Relaxed surfaces of CuNb2F14 (C2)

Miller indices refer to the conventional cell with roughly a = 9.3 Å, b = 5.3 Å, c = 8.8 Å, beta = 89.4°. A slab's termination, or an adsorbate's site, needn't be the most stable one. Unless it was free, the lattice is the bulk crystal's, which may come from another functional.

A (001) slab (2 Cu, 28 F and 4 Nb atoms, net moment 2 μB), relaxed in r2SCAN+rVV10:
34
Lattice="5.5376 0 0 -2.7559 4.8032 0 0 0 31.0965" pbc="T T F"
F 0.216 1.325 7.341
F -1.07 3.69 7.431
F 3.052 1.429 8.03
Nb -0.868 2.221 8.508
F 0.396 2.942 9.648
F 4.724 0.596 9.775
F 1.752 0.514 9.898
F 3.32 3.119 9.885
Cu -2.212 4.629 10.925
F 0.559 1.233 11.93
F -0.845 3.832 12.047
F 2.038 3.896 12.002
F 3.347 1.256 12.159
Nb 0.544 4.634 13.335
F 0.708 2.852 13.854
F 1.901 0.327 14.388
F 4.595 0.462 14.476
F -0.41 3.361 16.62
F 0.814 0.957 16.708
F 3.597 1.179 17.243
Nb -0.313 1.924 17.762
F 0.899 2.674 18.938
F 5.22 0.319 19.049
F 3.841 2.852 19.094
F 2.267 0.244 19.166
Cu -1.702 4.334 20.172
F 1.05 0.92 21.199
F 2.529 3.577 21.212
F -0.358 3.539 21.322
F 3.83 0.953 21.448
Nb 1.078 4.301 22.588
F 1.196 2.504 23.067
F 5.209 0.053 23.666
F -0.238 4.795 23.755

A (001) slab (3 Cu, 42 F and 6 Nb atoms, net moment 3 μB), relaxed in r2SCAN+rVV10 with the first 17 atoms held:
51
Lattice="5.5376 0 0 -2.7559 4.8032 0 0 0 40.3193" pbc="T T F"
F -0.442 3.358 16.613
F 0.795 0.961 16.699
F 3.579 1.169 17.236
Nb -0.334 1.922 17.754
F 0.884 2.675 18.923
F 5.204 0.319 19.045
F 2.245 0.242 19.136
F 3.818 2.851 19.086
Cu -1.712 4.337 20.16
F 1.06 0.928 21.183
F 2.541 3.591 21.233
F -0.345 3.533 21.274
F 3.848 0.958 21.396
Nb 1.045 4.33 22.565
F 1.2 2.547 23.084
F 2.405 0.028 23.621
F 5.1 0.148 23.707
F 0.216 1.325 7.341
F -1.07 3.69 7.431
F 3.052 1.429 8.03
Nb -0.868 2.221 8.508
F 0.396 2.942 9.648
F 4.724 0.596 9.775
F 1.752 0.514 9.898
F 3.32 3.119 9.885
Cu -2.212 4.629 10.925
F 0.559 1.233 11.93
F -0.845 3.832 12.047
F 2.038 3.896 12.002
F 3.347 1.256 12.159
Nb 0.544 4.634 13.335
F 0.708 2.852 13.854
F 1.901 0.327 14.388
F 4.595 0.462 14.476
F 0.082 3.076 25.843
F 1.306 0.672 25.931
F 4.089 0.894 26.465
Nb 0.179 1.639 26.985
F 1.391 2.389 28.161
F 0.174 0.034 28.272
F -1.205 2.567 28.317
F 0.003 4.762 28.389
Cu -1.21 4.049 29.394
F 1.541 0.636 30.421
F 3.021 3.292 30.435
F 0.134 3.254 30.544
F 4.322 0.668 30.671
Nb 1.57 4.016 31.811
F 1.688 2.219 32.289
F -2.593 4.572 32.889
F 0.254 4.51 32.978
